Relaxed structures: P4mm PbTiO3(100) on P-3m1 Nd2O3(0001)

5 cells of PbTiO3(100) on 6 of Nd2O3(0001), with [010] along [11-20]; the film is strained by −1.4% and −3.4% in the plane and +2.1% along its normal. The learned potential PET-MAD placed the film on the substrate, for up to three pairs of terminations. DFT then relaxed up to 6 Å on each side of the interface, with the rest of the substrate held and the rest of the film rigid, and the same atoms of each slab alone.

The interface (48 Nd, 147 O, 25 Pb and 25 Ti atoms), relaxed in r2SCAN+rVV10:
245
Lattice="3.8412 0 0 0 19.9593 0 0 0 56" pbc="T T F"
O 3.841 2.216 6.679
O 1.92 5.543 6.679
O 3.841 8.869 6.679
O 1.92 12.196 6.679
O 3.841 15.522 6.679
O 1.92 18.849 6.679
Nd 1.919 1.106 7.361
Nd 3.84 4.432 7.361
Nd 1.919 7.759 7.361
Nd 3.84 11.085 7.361
Nd 1.919 14.412 7.361
Nd 3.84 17.739 7.361
O 0.003 0.006 8.93
O 1.924 3.333 8.93
O 0.003 6.659 8.93
O 1.924 9.986 8.93
O 0.003 13.312 8.93
O 1.924 16.639 8.93
Nd 3.839 2.217 10.463
Nd 1.919 5.543 10.463
Nd 3.839 8.87 10.463
Nd 1.919 12.196 10.463
Nd 3.839 15.523 10.463
Nd 1.919 18.849 10.463
O 1.922 1.11 11.157
O 0.002 4.436 11.157
O 1.922 7.763 11.157
O 0.002 11.09 11.157
O 1.922 14.416 11.157
O 0.002 17.743 11.157
O 0 2.218 12.968
O 1.921 5.544 12.968
O 0 8.871 12.968
O 1.921 12.197 12.968
O 0 15.524 12.968
O 1.921 18.851 12.968
Nd 1.921 1.109 13.61
Nd 0 4.435 13.61
Nd 1.921 7.762 13.61
Nd 0 11.088 13.61
Nd 1.921 14.415 13.61
Nd 0 17.742 13.61
O 0 0 15.088
O 1.921 3.327 15.088
O 0 6.653 15.088
O 1.921 9.98 15.088
O 0 13.306 15.088
O 1.921 16.633 15.088
Nd 0 2.218 16.565
Nd 1.921 5.544 16.565
Nd 0 8.871 16.565
Nd 1.921 12.197 16.565
Nd 0 15.524 16.565
Nd 1.921 18.851 16.565
O 1.921 1.109 17.208
O 0 4.435 17.208
O 1.921 7.762 17.208
O 0 11.088 17.208
O 1.921 14.415 17.208
O 0 17.742 17.208
O 0 2.218 18.952
O 1.921 5.544 18.952
O 0 8.871 18.952
O 1.921 12.197 18.952
O 0 15.524 18.952
O 1.921 18.851 18.952
Nd 1.921 1.109 19.594
Nd 0 4.435 19.594
Nd 1.921 7.762 19.594
Nd 0 11.088 19.594
Nd 1.921 14.415 19.594
Nd 0 17.742 19.594
O 0 0 21.072
O 1.921 3.327 21.072
O 0 6.653 21.072
O 1.921 9.98 21.072
O 0 13.306 21.072
O 1.921 16.633 21.072
Nd 0 2.218 22.549
Nd 1.921 5.544 22.549
Nd 0 8.871 22.549
Nd 1.921 12.197 22.549
Nd 0 15.524 22.549
Nd 1.921 18.851 22.549
O 1.921 1.109 23.191
O 0 4.435 23.191
O 1.921 7.762 23.191
O 0 11.088 23.191
O 1.921 14.415 23.191
O 0 17.742 23.191
O 0.051 2.305 24.816
O 1.94 5.547 24.927
O 3.765 15.486 24.912
O 0.045 8.827 24.974
O 1.926 12.141 25.044
O 1.862 18.905 25.179
Nd 1.973 1.33 25.511
Nd 3.779 17.62 25.479
Nd 3.84 4.505 25.601
Nd 3.83 10.969 25.652
Nd 1.841 14.341 25.709
Nd 1.97 7.715 25.758
O 2.268 3.164 26.992
O 1.776 16.637 26.953
O 3.718 0.549 27.116
O 3.769 6.474 27.088
O 2.244 9.793 27.142
O 3.664 13.782 27.283
Nd 1.758 19.039 27.878
Nd 3.613 15.986 28.48
O 3.684 18.14 28.559
Nd 3.44 2.237 28.7
Nd 3.629 5.971 29.24
Nd 2.999 9.577 29.219
O 1.655 7.499 29.303
O 1.66 0.738 29.447
O 1.355 3.826 29.388
O 1.559 11.538 29.369
O 1.666 14.929 29.369
Nd 3.495 13.145 29.573
O 3.477 7.56 31.142
O 1.527 9.484 31.114
O 3.539 15.263 31.085
O 1.609 17.367 31.085
Ti 1.545 0.121 31.208
Ti 1.524 3.797 31.233
O 3.449 11.319 31.206
Ti 1.614 15.609 31.248
O 3.388 3.633 31.254
O 1.487 5.663 31.276
O 3.493 19.716 31.326
Ti 1.536 7.649 31.355
Ti 1.514 11.481 31.432
O 1.551 13.3 31.373
O 1.498 1.817 31.729
Pb 3.479 17.948 32.945
O 1.585 15.444 33.235
Pb 3.457 1.877 33.344
Pb 3.497 5.686 33.337
O 1.548 7.574 33.274
O 1.54 11.327 33.33
O 1.572 19.487 33.259
O 1.482 3.801 33.366
Pb 3.503 13.832 33.35
Pb 3.458 9.672 33.469
O 1.535 1.582 35.209
O 1.554 13.481 35.224
O 3.483 15.427 35.246
Ti 1.562 15.77 35.23
Ti 1.547 19.705 35.204
O 3.45 3.577 35.319
Ti 1.541 3.773 35.276
O 1.533 5.61 35.329
O 3.466 7.513 35.258
Ti 1.549 7.685 35.308
O 1.547 9.505 35.306
O 3.468 11.426 35.271
Ti 1.549 11.702 35.297
O 1.558 17.524 35.254
O 3.473 19.489 35.26
Pb 3.466 1.91 37.258
O 1.548 3.491 37.256
Pb 3.466 5.902 37.258
O 1.548 7.483 37.256
Pb 3.466 9.893 37.258
O 1.548 11.475 37.256
Pb 3.466 13.885 37.258
O 1.548 15.467 37.256
Pb 3.466 17.877 37.258
O 1.548 19.459 37.256
O 1.548 1.533 39.246
O 3.469 3.464 39.244
Ti 1.547 3.76 39.245
O 1.548 5.525 39.246
O 3.469 7.456 39.244
Ti 1.547 7.751 39.245
O 1.548 9.517 39.246
O 3.469 11.448 39.244
Ti 1.547 11.743 39.245
O 1.548 13.509 39.246
O 3.469 15.44 39.244
Ti 1.547 15.735 39.245
O 1.548 17.501 39.246
O 3.469 19.432 39.244
Ti 1.547 19.727 39.245
Pb 3.466 1.91 41.237
O 1.548 3.491 41.235
Pb 3.466 5.902 41.237
O 1.548 7.483 41.235
Pb 3.466 9.893 41.237
O 1.548 11.475 41.235
Pb 3.466 13.885 41.237
O 1.548 15.467 41.235
Pb 3.466 17.877 41.237
O 1.548 19.459 41.235
O 1.548 1.533 43.225
O 3.469 3.464 43.222
Ti 1.547 3.76 43.224
O 1.548 5.525 43.225
O 3.469 7.456 43.222
Ti 1.547 7.751 43.224
O 1.548 9.517 43.225
O 3.469 11.448 43.222
Ti 1.547 11.743 43.224
O 1.548 13.509 43.225
O 3.469 15.44 43.222
Ti 1.547 15.735 43.224
O 1.548 17.501 43.225
O 3.469 19.432 43.222
Ti 1.547 19.727 43.224
Pb 3.473 1.902 45.174
O 1.546 3.491 45.191
Pb 3.473 5.894 45.174
O 1.546 7.483 45.191
Pb 3.473 9.886 45.174
O 1.546 11.475 45.191
Pb 3.473 13.878 45.174
O 1.546 15.466 45.191
Pb 3.473 17.87 45.174
O 1.546 19.458 45.191
O 1.541 1.555 47.21
O 3.467 3.446 47.204
Ti 1.551 3.763 47.227
O 1.541 5.547 47.21
O 3.467 7.438 47.204
Ti 1.551 7.754 47.227
O 1.541 9.539 47.21
O 3.467 11.43 47.204
Ti 1.551 11.746 47.227
O 1.541 13.53 47.21
O 3.467 15.421 47.204
Ti 1.551 15.738 47.227
O 1.541 17.522 47.21
O 3.467 19.413 47.204
Ti 1.551 19.73 47.227
Pb 3.478 2.061 49.106
O 1.545 3.472 49.106
Pb 3.478 6.053 49.106
O 1.545 7.464 49.106
Pb 3.478 10.045 49.106
O 1.545 11.456 49.106
Pb 3.478 14.036 49.106
O 1.545 15.448 49.106
Pb 3.478 18.028 49.106
O 1.545 19.439 49.106

The strained slab of P4mm PbTiO3(100) alone (75 O, 25 Pb and 25 Ti atoms), relaxed in r2SCAN+rVV10:
125
Lattice="3.8412 0 0 0 19.9593 0 0 0 32" pbc="T T F"
O 3.451 3.479 7.1
O 3.451 7.472 7.092
O 3.452 11.476 7.129
O 3.451 15.452 7.079
O 3.452 19.462 7.125
O 1.531 1.499 7.214
O 1.531 5.492 7.198
O 1.531 9.505 7.16
O 1.531 13.462 7.218
O 1.532 17.492 7.157
Ti 1.529 3.694 7.289
Ti 1.529 7.722 7.278
Ti 1.527 11.645 7.3
Ti 1.529 15.712 7.275
Ti 1.526 19.648 7.298
Pb 3.45 5.758 8.933
Pb 3.449 13.729 8.878
Pb 3.449 1.75 8.954
O 1.53 3.52 9.119
O 1.53 7.532 9.11
Pb 3.449 9.744 9.079
O 1.53 11.47 9.133
O 1.53 15.527 9.104
Pb 3.448 17.732 9.064
O 1.53 19.463 9.13
O 1.53 1.516 11.11
O 3.45 3.469 11.129
Ti 1.53 3.731 11.138
O 1.53 5.516 11.107
O 3.45 7.467 11.117
Ti 1.529 7.702 11.143
O 1.53 9.494 11.104
O 3.45 11.438 11.118
Ti 1.529 11.724 11.146
O 1.53 13.499 11.112
O 3.45 15.454 11.126
Ti 1.528 15.687 11.136
O 1.53 17.48 11.102
O 3.45 19.424 11.115
Ti 1.529 19.7 11.15
Pb 3.448 1.879 13.091
O 1.53 3.461 13.089
Pb 3.448 5.871 13.091
O 1.53 7.452 13.089
Pb 3.448 9.863 13.091
O 1.53 11.444 13.089
Pb 3.448 13.854 13.091
O 1.53 15.436 13.089
Pb 3.448 17.846 13.091
O 1.53 19.428 13.089
O 1.531 1.502 15.079
O 3.451 3.434 15.077
Ti 1.529 3.729 15.078
O 1.531 5.494 15.079
O 3.451 7.426 15.077
Ti 1.529 7.721 15.078
O 1.531 9.486 15.079
O 3.451 11.417 15.077
Ti 1.529 11.712 15.078
O 1.531 13.478 15.079
O 3.451 15.409 15.077
Ti 1.529 15.704 15.078
O 1.531 17.47 15.079
O 3.451 19.401 15.077
Ti 1.529 19.696 15.078
Pb 3.448 1.879 17.069
O 1.53 3.461 17.068
Pb 3.448 5.871 17.069
O 1.53 7.452 17.068
Pb 3.448 9.863 17.069
O 1.53 11.444 17.068
Pb 3.448 13.854 17.069
O 1.53 15.436 17.068
Pb 3.448 17.846 17.069
O 1.53 19.428 17.068
O 1.531 1.502 19.058
O 3.451 3.434 19.055
Ti 1.529 3.729 19.057
O 1.531 5.494 19.058
O 3.451 7.426 19.055
Ti 1.529 7.721 19.057
O 1.531 9.486 19.058
O 3.451 11.417 19.055
Ti 1.529 11.712 19.057
O 1.531 13.478 19.058
O 3.451 15.409 19.055
Ti 1.529 15.704 19.057
O 1.531 17.47 19.058
O 3.451 19.401 19.055
Ti 1.529 19.696 19.057
Pb 3.455 1.871 21.007
O 1.528 3.46 21.024
Pb 3.455 5.863 21.007
O 1.528 7.452 21.024
Pb 3.455 9.855 21.007
O 1.528 11.444 21.024
Pb 3.455 13.847 21.007
O 1.528 15.436 21.024
Pb 3.455 17.839 21.007
O 1.528 19.427 21.024
O 1.523 1.524 23.043
O 3.449 3.415 23.037
O 1.523 5.516 23.043
O 3.449 7.407 23.037
O 1.523 9.508 23.043
O 3.449 11.399 23.037
O 1.523 13.5 23.043
O 3.449 15.391 23.037
O 1.523 17.491 23.043
O 3.449 19.383 23.037
Ti 1.533 3.732 23.06
Ti 1.533 7.724 23.06
Ti 1.533 11.715 23.06
Ti 1.533 15.707 23.06
Ti 1.533 19.699 23.06
Pb 3.46 2.03 24.939
O 1.527 3.441 24.939
Pb 3.46 6.022 24.939
O 1.527 7.433 24.939
Pb 3.46 10.014 24.939
O 1.527 11.425 24.939
Pb 3.46 14.006 24.939
O 1.527 15.417 24.939
Pb 3.46 17.997 24.939
O 1.527 19.409 24.939

The interface (48 Nd, 147 O, 25 Pb and 25 Ti atoms), relaxed in r2SCAN+rVV10:
245
Lattice="3.8412 0 0 0 19.9593 0 0 0 57.6" pbc="T T F"
O 3.841 2.216 7.193
O 1.92 5.543 7.193
O 3.841 8.869 7.193
O 1.92 12.196 7.193
O 3.841 15.522 7.193
O 1.92 18.849 7.193
Nd 1.919 1.106 7.875
Nd 3.84 4.432 7.875
Nd 1.919 7.759 7.875
Nd 3.84 11.085 7.875
Nd 1.919 14.412 7.875
Nd 3.84 17.739 7.875
O 0.003 0.006 9.444
O 1.924 3.333 9.444
O 0.003 6.659 9.444
O 1.924 9.986 9.444
O 0.003 13.312 9.444
O 1.924 16.639 9.444
Nd 3.839 2.217 10.977
Nd 1.919 5.543 10.977
Nd 3.839 8.87 10.977
Nd 1.919 12.196 10.977
Nd 3.839 15.523 10.977
Nd 1.919 18.849 10.977
O 1.922 1.11 11.672
O 0.002 4.436 11.672
O 1.922 7.763 11.672
O 0.002 11.09 11.672
O 1.922 14.416 11.672
O 0.002 17.743 11.672
O 0 2.218 13.482
O 1.921 5.544 13.482
O 0 8.871 13.482
O 1.921 12.197 13.482
O 0 15.524 13.482
O 1.921 18.851 13.482
Nd 1.921 1.109 14.125
Nd 0 4.435 14.125
Nd 1.921 7.762 14.125
Nd 0 11.088 14.125
Nd 1.921 14.415 14.125
Nd 0 17.742 14.125
O 0 0 15.602
O 1.921 3.327 15.602
O 0 6.653 15.602
O 1.921 9.98 15.602
O 0 13.306 15.602
O 1.921 16.633 15.602
Nd 0 2.218 17.08
Nd 1.921 5.544 17.08
Nd 0 8.871 17.08
Nd 1.921 12.197 17.08
Nd 0 15.524 17.08
Nd 1.921 18.851 17.08
O 1.921 1.109 17.722
O 0 4.435 17.722
O 1.921 7.762 17.722
O 0 11.088 17.722
O 1.921 14.415 17.722
O 0 17.742 17.722
O 0 2.218 19.466
O 1.921 5.544 19.466
O 0 8.871 19.466
O 1.921 12.197 19.466
O 0 15.524 19.466
O 1.921 18.851 19.466
Nd 1.921 1.109 20.109
Nd 0 4.435 20.109
Nd 1.921 7.762 20.109
Nd 0 11.088 20.109
Nd 1.921 14.415 20.109
Nd 0 17.742 20.109
O 0 0 21.586
O 1.921 3.327 21.586
O 0 6.653 21.586
O 1.921 9.98 21.586
O 0 13.306 21.586
O 1.921 16.633 21.586
Nd 0 2.218 23.063
Nd 1.921 5.544 23.063
Nd 0 8.871 23.063
Nd 1.921 12.197 23.063
Nd 0 15.524 23.063
Nd 1.921 18.851 23.063
O 1.921 1.109 23.706
O 0 4.435 23.706
O 1.921 7.762 23.706
O 0 11.088 23.706
O 1.921 14.415 23.706
O 0 17.742 23.706
O 1.92 5.563 25.41
O 1.914 18.846 25.419
O 3.833 2.225 25.491
O 3.84 8.877 25.456
O 1.931 12.179 25.508
O 0.015 15.512 25.481
Nd 1.913 1.084 26.056
Nd 3.837 4.489 26.076
Nd 1.922 7.763 26.097
Nd 1.932 14.388 26.143
Nd 3.833 17.745 26.073
Nd 0.015 11.065 26.173
O 1.881 3.445 27.52
O 3.839 19.909 27.475
O 0.063 6.608 27.586
O 1.852 9.816 27.569
O 1.908 16.713 27.592
O 0.117 13.442 27.709
Nd 3.838 2.208 28.82
Nd 0.093 8.776 29.028
Nd 1.888 18.907 29.017
Nd 0.1 15.639 29.052
Nd 1.825 5.424 29.156
O 1.923 1.177 29.413
Nd 1.757 12.33 29.47
O 3.74 4.312 29.743
O 2.018 7.645 29.692
O 3.683 11.042 29.681
O 3.814 17.871 29.732
O 2.001 14.593 29.804
O 1.574 12.252 31.95
Pb 3.49 3.111 32.131
O 1.474 0.233 32.231
O 1.605 4.558 32.168
Pb 3.496 10.765 32.217
Pb 3.134 6.933 32.283
O 1.393 8.446 32.324
Pb 3.083 14.78 32.312
O 1.465 16.436 32.292
Pb 3.504 18.681 32.333
Ti 1.507 0.685 34.029
O 1.508 2.506 34.02
O 3.425 12.369 34.041
O 3.454 4.41 34.103
Ti 1.512 4.667 34.147
O 1.516 14.365 34.053
O 3.408 0.415 34.2
O 1.533 6.474 34.19
O 3.365 8.377 34.245
Ti 1.427 8.663 34.186
O 1.473 10.474 34.221
Ti 1.487 12.566 34.172
O 3.375 16.316 34.228
Ti 1.433 16.635 34.162
O 1.446 18.423 34.255
Pb 3.423 2.73 36.149
O 1.511 4.402 36.135
O 1.492 12.412 36.107
O 1.48 0.48 36.173
Pb 3.373 6.764 36.195
O 1.466 8.405 36.204
Pb 3.395 10.728 36.193
Pb 3.382 14.795 36.194
O 1.473 16.309 36.188
Pb 3.404 18.829 36.151
O 3.402 0.377 38.132
Ti 1.481 0.672 38.134
O 1.482 2.438 38.135
O 3.402 4.369 38.132
Ti 1.481 4.664 38.134
O 1.482 6.429 38.135
O 3.402 8.361 38.132
Ti 1.481 8.656 38.134
O 1.482 10.421 38.135
O 3.402 12.353 38.132
Ti 1.481 12.648 38.134
O 1.482 14.413 38.135
O 3.402 16.345 38.132
Ti 1.481 16.64 38.134
O 1.482 18.405 38.135
O 1.482 0.404 40.124
Pb 3.4 2.814 40.125
O 1.482 4.396 40.124
Pb 3.4 6.806 40.125
O 1.482 8.388 40.124
Pb 3.4 10.798 40.125
O 1.482 12.38 40.124
Pb 3.4 14.79 40.125
O 1.482 16.372 40.124
Pb 3.4 18.782 40.125
O 3.402 0.377 42.111
Ti 1.481 0.672 42.112
O 1.482 2.438 42.114
O 3.402 4.369 42.111
Ti 1.481 4.664 42.112
O 1.482 6.429 42.114
O 3.402 8.361 42.111
Ti 1.481 8.656 42.112
O 1.482 10.421 42.114
O 3.402 12.353 42.111
Ti 1.481 12.648 42.112
O 1.482 14.413 42.114
O 3.402 16.345 42.111
Ti 1.481 16.64 42.112
O 1.482 18.405 42.114
O 1.482 0.404 44.102
Pb 3.4 2.814 44.104
O 1.482 4.396 44.102
Pb 3.4 6.806 44.104
O 1.482 8.388 44.102
Pb 3.4 10.798 44.104
O 1.482 12.38 44.102
Pb 3.4 14.79 44.104
O 1.482 16.372 44.102
Pb 3.4 18.782 44.104
Ti 1.475 0.669 46.047
Ti 1.475 4.661 46.047
Ti 1.475 8.652 46.047
Ti 1.475 12.644 46.047
Ti 1.475 16.636 46.047
O 3.404 0.403 46.067
O 1.482 2.45 46.077
O 3.404 4.394 46.067
O 1.482 6.441 46.077
O 3.404 8.386 46.067
O 1.482 10.433 46.077
O 3.404 12.378 46.067
O 1.482 14.425 46.077
O 3.404 16.37 46.067
O 1.482 18.417 46.077
O 1.483 0.457 48.063
O 1.483 4.448 48.063
O 1.483 8.44 48.063
O 1.483 12.432 48.063
O 1.483 16.424 48.063
Pb 3.395 2.721 48.191
Pb 3.395 6.713 48.191
Pb 3.395 10.704 48.191
Pb 3.395 14.696 48.191
Pb 3.395 18.688 48.191
Ti 1.477 0.657 49.898
Ti 1.477 4.649 49.898
Ti 1.477 8.64 49.898
Ti 1.477 12.632 49.898
Ti 1.477 16.624 49.898
O 1.485 2.447 50.001
O 1.485 6.439 50.001
O 1.485 10.431 50.001
O 1.485 14.422 50.001
O 1.485 18.414 50.001
O 3.406 0.437 50.09
O 3.406 4.429 50.09
O 3.406 8.421 50.09
O 3.406 12.413 50.09
O 3.406 16.405 50.09

The strained slab of P4mm PbTiO3(100) alone (75 O, 25 Pb and 25 Ti atoms), relaxed in r2SCAN+rVV10:
125
Lattice="3.8412 0 0 0 19.9593 0 0 0 32" pbc="T T F"
O 1.513 0.333 7.076
Pb 3.426 2.903 7.079
O 1.509 4.325 7.076
Pb 3.439 6.895 7.079
O 1.512 8.318 7.076
Pb 3.44 10.886 7.079
O 1.513 12.309 7.076
Pb 3.444 14.878 7.079
O 1.517 16.301 7.076
Pb 3.428 18.87 7.079
O 3.434 0.3 8.982
Ti 1.511 0.611 8.956
O 1.513 2.403 8.969
O 3.432 4.291 8.982
Ti 1.51 4.603 8.956
O 1.509 6.395 8.969
O 3.433 8.284 8.982
Ti 1.514 8.595 8.956
O 1.511 10.387 8.968
O 3.434 12.275 8.982
Ti 1.515 12.587 8.956
O 1.512 14.379 8.969
O 3.436 16.267 8.982
Ti 1.516 16.579 8.955
O 1.516 18.371 8.968
O 1.514 0.349 10.995
Pb 3.432 2.742 11.015
O 1.512 4.341 10.995
Pb 3.434 6.734 11.015
O 1.513 8.333 10.995
Pb 3.436 10.726 11.015
O 1.513 12.325 10.995
Pb 3.436 14.718 11.015
O 1.515 16.316 10.995
Pb 3.433 18.709 11.015
O 3.435 0.317 12.962
Ti 1.513 0.612 12.963
O 1.514 2.378 12.964
O 3.435 4.309 12.962
Ti 1.513 4.604 12.963
O 1.514 6.37 12.964
O 3.435 8.301 12.962
Ti 1.513 8.596 12.963
O 1.514 10.361 12.964
O 3.435 12.293 12.962
Ti 1.513 12.588 12.963
O 1.514 14.353 12.964
O 3.435 16.285 12.962
Ti 1.513 16.58 12.963
O 1.514 18.345 12.964
O 1.514 0.344 14.953
Pb 3.432 2.754 14.954
O 1.514 4.336 14.953
Pb 3.432 6.746 14.954
O 1.514 8.328 14.953
Pb 3.432 10.738 14.954
O 1.514 12.32 14.953
Pb 3.432 14.73 14.954
O 1.514 16.312 14.953
Pb 3.432 18.722 14.954
O 3.435 0.317 16.94
Ti 1.513 0.612 16.942
O 1.514 2.378 16.943
O 3.435 4.309 16.94
Ti 1.513 4.604 16.942
O 1.514 6.37 16.943
O 3.435 8.301 16.94
Ti 1.513 8.596 16.942
O 1.514 10.361 16.943
O 3.435 12.293 16.94
Ti 1.513 12.588 16.942
O 1.514 14.353 16.943
O 3.435 16.285 16.94
Ti 1.513 16.58 16.942
O 1.514 18.345 16.943
O 1.514 0.344 18.931
Pb 3.432 2.754 18.933
O 1.514 4.336 18.931
Pb 3.432 6.746 18.933
O 1.514 8.328 18.931
Pb 3.432 10.738 18.933
O 1.514 12.32 18.931
Pb 3.432 14.73 18.933
O 1.514 16.312 18.931
Pb 3.432 18.722 18.933
O 3.436 0.343 20.896
Ti 1.508 0.609 20.877
O 1.515 2.39 20.906
O 3.436 4.335 20.896
Ti 1.508 4.601 20.877
O 1.515 6.382 20.906
O 3.436 8.326 20.896
Ti 1.508 8.593 20.877
O 1.515 10.373 20.906
O 3.436 12.318 20.896
Ti 1.508 12.585 20.877
O 1.515 14.365 20.906
O 3.436 16.31 20.896
Ti 1.508 16.576 20.877
O 1.515 18.357 20.906
O 1.516 0.397 22.892
O 1.516 4.388 22.892
O 1.516 8.38 22.892
O 1.516 12.372 22.892
O 1.516 16.364 22.892
Pb 3.428 2.661 23.02
Pb 3.428 6.653 23.02
Pb 3.428 10.645 23.02
Pb 3.428 14.636 23.02
Pb 3.428 18.628 23.02
Ti 1.509 0.597 24.728
Ti 1.509 4.589 24.728
Ti 1.509 8.581 24.728
Ti 1.509 12.572 24.728
Ti 1.509 16.564 24.728
O 1.517 2.387 24.831
O 1.517 6.379 24.831
O 1.517 10.371 24.831
O 1.517 14.363 24.831
O 1.517 18.354 24.831
O 3.438 0.377 24.92
O 3.438 4.369 24.92
O 3.438 8.361 24.92
O 3.438 12.353 24.92
O 3.438 16.345 24.92
